Relaxed surfaces of AgCd7Mg8Te16 (P-4)

Miller indices refer to the conventional cell with roughly a = 9.2 Å, c = 13.0 Å. A slab's termination, or an adsorbate's site, needn't be the most stable one. Unless it was free, the lattice is the bulk crystal's, which may come from another functional.

A (112) slab (2 Ag, 14 Cd, 16 Mg and 32 Te atoms), relaxed in RPBE with the first 32 atoms held:
64
Lattice="13.2208 0 0 0 18.8143 0 0 0 21.5249" pbc="T T F"
Mg 0 0.117 9.588
Mg 6.61 0.117 9.588
Te 1.604 2.469 9.582
Te 8.216 2.47 9.595
Mg 0.013 4.838 9.587
Mg 6.598 4.82 9.606
Te 8.263 7.136 9.617
Te 1.634 7.168 9.622
Ag 0 9.524 9.588
Cd 6.61 9.524 9.588
Te 1.68 11.848 9.586
Te 8.309 11.879 9.592
Cd 0.023 14.208 9.586
Cd 6.587 14.226 9.569
Te 1.657 16.616 9.556
Te 8.259 16.609 9.55
Te 11.617 0.141 11.94
Te 5.005 0.153 11.94
Cd 3.317 2.524 11.933
Te 4.976 4.884 11.935
Te 11.568 4.878 11.903
Mg 3.305 7.201 11.939
Mg 9.916 7.202 11.94
Te 4.912 9.557 11.943
Te 11.541 9.551 11.912
Mg 3.292 11.905 11.922
Mg 9.928 11.887 11.94
Cd 3.305 16.614 11.944
Cd 9.916 16.603 11.934
Cd 9.903 2.492 11.966
Te 4.954 14.225 11.977
Te 11.572 14.22 11.969
Te 5.189 0.068 7.133
Te 11.797 0.067 7.138
Te 5.21 4.816 7.121
Te 11.829 4.801 7.11
Te 11.806 9.539 7.104
Te 5.158 9.566 7.083
Te 5.129 14.228 7.078
Te 11.755 14.22 7.103
Cd 3.848 2.45 7.811
Cd 10.449 2.45 7.821
Cd 3.831 7.185 7.822
Cd 10.469 7.171 7.811
Mg 3.822 11.894 7.821
Mg 3.838 16.564 7.814
Mg 10.46 16.555 7.828
Mg 10.499 11.865 7.85
Mg 7.127 0.013 13.731
Mg 0.547 0.14 13.722
Cd 0.544 4.845 13.723
Ag 7.133 4.813 13.725
Cd 0.544 9.574 13.679
Cd 7.128 9.711 13.715
Mg 0.541 14.277 13.7
Mg 7.144 14.276 13.698
Te 8.295 7.224 14.272
Te 8.294 2.43 14.351
Te 1.872 2.463 14.449
Te 1.902 7.215 14.416
Te 1.882 11.955 14.384
Te 8.535 12.003 14.424
Te 1.837 16.611 14.437
Te 8.488 16.562 14.46

A (112) slab with Cl added as an adsorbate (2 Ag, 14 Cd, 1 Cl, 16 Mg and 32 Te atoms), relaxed in RPBE with the first 32 atoms held:
65
Lattice="13.2208 0 0 0 18.8143 0 0 0 21.5249" pbc="T T F"
Te 5.158 9.566 5.833
Te 5.129 14.228 5.828
Te 5.189 0.068 5.883
Te 11.797 0.067 5.888
Te 5.21 4.816 5.871
Te 11.829 4.801 5.86
Te 11.806 9.539 5.854
Te 11.755 14.22 5.853
Cd 3.848 2.45 6.561
Cd 10.449 2.45 6.571
Cd 3.831 7.185 6.572
Cd 10.469 7.171 6.561
Mg 3.822 11.894 6.571
Mg 10.499 11.865 6.6
Mg 3.838 16.564 6.564
Mg 10.46 16.555 6.578
Mg 0 0.117 8.338
Mg 6.61 0.117 8.338
Te 1.604 2.469 8.332
Te 8.216 2.47 8.345
Mg 0.013 4.838 8.337
Ag 0 9.524 8.338
Cd 6.61 9.524 8.338
Te 1.68 11.848 8.336
Te 8.309 11.879 8.342
Cd 0.023 14.208 8.336
Cd 6.587 14.226 8.319
Te 1.657 16.616 8.306
Te 8.259 16.609 8.3
Mg 6.598 4.82 8.356
Te 8.263 7.136 8.367
Te 1.634 7.168 8.372
Te 11.514 4.826 10.644
Te 11.442 9.521 10.603
Te 4.995 0.148 10.69
Te 11.579 0.116 10.657
Te 4.931 4.91 10.651
Mg 9.89 7.158 10.711
Te 4.836 9.54 10.655
Te 4.909 14.207 10.7
Te 11.535 14.201 10.7
Cd 3.227 2.522 10.806
Mg 3.18 7.169 10.804
Mg 3.189 11.903 10.771
Mg 9.854 11.879 10.789
Cd 3.224 16.63 10.807
Cd 9.826 16.586 10.802
Cd 9.759 2.451 10.87
Cd 0.39 9.549 12.429
Mg 0.445 0.124 12.497
Mg 7.095 0.089 12.546
Ag 6.84 4.243 12.471
Cd 0.431 4.824 12.521
Cd 6.985 9.764 12.464
Mg 7.044 14.245 12.477
Mg 0.45 14.264 12.485
Te 7.988 7.057 12.952
Te 1.762 7.21 13.24
Te 1.75 11.916 13.191
Te 1.766 2.447 13.278
Te 8.451 11.971 13.262
Te 8.362 16.537 13.266
Te 1.738 16.598 13.259
Te 8.483 2.313 13.403
Cl 9.707 7.523 14.591

A (112) slab with Cl added as an adsorbate (2 Ag, 14 Cd, 1 Cl, 16 Mg and 32 Te atoms), relaxed in RPBE with the first 32 atoms held:
65
Lattice="13.2208 0 0 0 18.8143 0 0 0 21.5249" pbc="T T F"
Te 5.158 9.566 5.833
Te 5.129 14.228 5.828
Te 5.189 0.068 5.883
Te 11.797 0.067 5.888
Te 5.21 4.816 5.871
Te 11.829 4.801 5.86
Te 11.806 9.539 5.854
Te 11.755 14.22 5.853
Cd 3.848 2.45 6.561
Cd 10.449 2.45 6.571
Cd 3.831 7.185 6.572
Cd 10.469 7.171 6.561
Mg 3.822 11.894 6.571
Mg 10.499 11.865 6.6
Mg 3.838 16.564 6.564
Mg 10.46 16.555 6.578
Mg 0 0.117 8.338
Mg 6.61 0.117 8.338
Te 1.604 2.469 8.332
Te 8.216 2.47 8.345
Mg 0.013 4.838 8.337
Ag 0 9.524 8.338
Cd 6.61 9.524 8.338
Te 1.68 11.848 8.336
Te 8.309 11.879 8.342
Cd 0.023 14.208 8.336
Cd 6.587 14.226 8.319
Te 1.657 16.616 8.306
Te 8.259 16.609 8.3
Mg 6.598 4.82 8.356
Te 8.263 7.136 8.367
Te 1.634 7.168 8.372
Te 11.579 0.183 10.629
Te 11.369 9.543 10.603
Te 4.829 9.574 10.649
Te 11.531 14.135 10.642
Te 5.038 0.089 10.749
Te 11.445 4.81 10.659
Te 4.904 4.87 10.657
Cd 9.922 16.579 10.666
Cd 3.221 2.425 10.83
Cd 9.706 2.413 10.847
Mg 3.195 7.217 10.811
Mg 9.777 7.169 10.812
Mg 3.227 11.971 10.775
Te 5 14.251 10.754
Cd 3.194 16.548 10.831
Mg 9.726 11.909 10.855
Cd 0.357 9.576 12.379
Mg 0.405 0.147 12.497
Ag 6.961 4.697 12.515
Cd 0.405 4.823 12.485
Cd 6.961 9.709 12.54
Mg 0.386 14.229 12.473
Te 7.743 2.144 12.95
Mg 6.808 14.683 12.977
Mg 6.694 18.111 12.985
Te 8.075 7.142 13.087
Te 1.715 7.22 13.208
Te 1.74 11.916 13.173
Te 8.208 12.111 13.244
Te 1.613 16.592 13.223
Te 1.743 2.455 13.285
Te 8.947 16.515 13.27
Cl 5.422 16.392 14.189

A (112) slab with Cl added as an adsorbate (2 Ag, 14 Cd, 1 Cl, 16 Mg and 32 Te atoms), relaxed in RPBE with the first 32 atoms held:
65
Lattice="13.2208 0 0 0 18.8143 0 0 0 21.5249" pbc="T T F"
Te 5.158 9.566 5.833
Te 5.129 14.228 5.828
Te 5.189 0.068 5.883
Te 11.797 0.067 5.888
Te 5.21 4.816 5.871
Te 11.829 4.801 5.86
Te 11.806 9.539 5.854
Te 11.755 14.22 5.853
Cd 3.848 2.45 6.561
Cd 10.449 2.45 6.571
Cd 3.831 7.185 6.572
Cd 10.469 7.171 6.561
Mg 3.822 11.894 6.571
Mg 10.499 11.865 6.6
Mg 3.838 16.564 6.564
Mg 10.46 16.555 6.578
Mg 0 0.117 8.338
Mg 6.61 0.117 8.338
Te 1.604 2.469 8.332
Te 8.216 2.47 8.345
Mg 0.013 4.838 8.337
Ag 0 9.524 8.338
Cd 6.61 9.524 8.338
Te 1.68 11.848 8.336
Te 8.309 11.879 8.342
Cd 0.023 14.208 8.336
Cd 6.587 14.226 8.319
Te 1.657 16.616 8.306
Te 8.259 16.609 8.3
Mg 6.598 4.82 8.356
Te 8.263 7.136 8.367
Te 1.634 7.168 8.372
Te 4.924 0.106 10.636
Te 11.432 9.515 10.581
Te 4.82 9.569 10.64
Te 11.644 0.119 10.7
Te 11.505 4.841 10.652
Te 4.93 4.859 10.669
Te 4.884 14.241 10.689
Te 11.53 14.216 10.691
Cd 9.851 2.389 10.805
Cd 3.161 2.452 10.843
Mg 3.206 7.19 10.818
Mg 9.805 7.163 10.795
Mg 3.182 11.931 10.782
Mg 9.852 11.892 10.79
Cd 9.85 16.646 10.81
Cd 3.1 16.622 10.859
Cd 0.387 9.568 12.401
Cd 0.43 4.818 12.541
Ag 7.035 4.849 12.482
Cd 6.984 9.733 12.453
Mg 0.4 14.271 12.542
Mg 7.028 14.26 12.458
Mg 6.972 18.718 12.493
Te 8.049 2.406 13.039
Te 8.145 7.244 13.086
Mg 13.122 0.157 13.215
Te 1.747 7.229 13.226
Te 1.735 11.923 13.193
Te 8.417 11.987 13.226
Te 1.722 2.44 13.261
Te 8.385 16.518 13.28
Te 1.631 16.631 13.264
Cl 11.627 0.364 14.913

A (112) slab (2 Ag, 14 Cd, 16 Mg and 32 Te atoms), relaxed in RPBE with the first 32 atoms held:
64
Lattice="13.2208 0 0 0 18.8143 0 0 0 21.5249" pbc="T T F"
Te 5.158 9.566 5.833
Te 5.129 14.228 5.828
Te 5.189 0.068 5.883
Te 11.797 0.067 5.888
Te 5.21 4.816 5.871
Te 11.829 4.801 5.86
Te 11.806 9.539 5.854
Te 11.755 14.22 5.853
Cd 3.848 2.45 6.561
Cd 10.449 2.45 6.571
Cd 3.831 7.185 6.572
Cd 10.469 7.171 6.561
Mg 3.822 11.894 6.571
Mg 10.499 11.865 6.6
Mg 3.838 16.564 6.564
Mg 10.46 16.555 6.578
Mg 0 0.117 8.338
Mg 6.61 0.117 8.338
Te 1.604 2.469 8.332
Te 8.216 2.47 8.345
Mg 0.013 4.838 8.337
Ag 0 9.524 8.338
Cd 6.61 9.524 8.338
Te 1.68 11.848 8.336
Te 8.309 11.879 8.342
Cd 0.023 14.208 8.336
Cd 6.587 14.226 8.319
Te 1.657 16.616 8.306
Te 8.259 16.609 8.3
Mg 6.598 4.82 8.356
Te 8.263 7.136 8.367
Te 1.634 7.168 8.372
Te 4.931 0.124 10.644
Te 11.499 4.855 10.641
Te 11.434 9.517 10.59
Te 4.829 9.569 10.647
Te 11.571 0.134 10.67
Te 4.947 4.892 10.683
Te 4.911 14.215 10.704
Te 11.53 14.206 10.696
Cd 3.217 2.52 10.821
Cd 9.784 2.478 10.833
Mg 3.209 7.195 10.809
Mg 9.797 7.18 10.797
Mg 3.184 11.915 10.773
Mg 9.848 11.876 10.792
Cd 3.188 16.59 10.812
Cd 9.83 16.589 10.797
Cd 0.386 9.558 12.405
Mg 0.443 0.132 12.506
Cd 0.426 4.839 12.5
Ag 7.056 4.808 12.521
Cd 6.996 9.72 12.463
Mg 0.432 14.26 12.492
Mg 7.049 14.262 12.478
Mg 7.003 18.804 12.483
Te 8.155 7.238 13.092
Te 8.157 2.401 13.172
Te 1.761 7.22 13.231
Te 1.743 11.921 13.193
Te 8.426 11.989 13.238
Te 1.752 2.46 13.285
Te 1.719 16.598 13.27
Te 8.375 16.556 13.276
